Relaxed structures from a DFT study of gaseous RuO2H2; name: dihydridodioxoruthenium

They can include metastable forms and fragments. An ion may have rearranged or come apart. Learned potentials proposed many of the starting structures.

The neutral form of Ru(O)2H2 (2 H, 2 O and 1 Ru atoms, singlet), relaxed in ωB97X-D3(BJ):
5
pbc="F F F"
Ru 0.192 0.008 -0.148
O 0.492 -1.47 -0.805
O 0.824 1.526 -0.209
H -0.142 -0.255 1.364
H -1.366 0.191 -0.202

The cation of Ru(O)2H2 (2 H, 2 O and 1 Ru atoms, charge +1, doublet), relaxed in ωB97X-D3(BJ):
5
pbc="F F F"
Ru 0.363 0.034 -0.334
O 0.807 -1.474 -0.748
O 1.169 1.417 -0.055
H -0.959 -0.097 0.91
H -1.38 0.12 0.227

The anion of Ru(O)2H2 (2 H, 2 O and 1 Ru atoms, charge -1, doublet), relaxed in ωB97X-D3(BJ):
5
pbc="F F F"
Ru 0.126 0.015 -0.094
O 0.623 -1.396 -0.926
O 0.832 1.573 -0.163
H -0.132 -0.358 1.43
H -1.45 0.165 -0.248
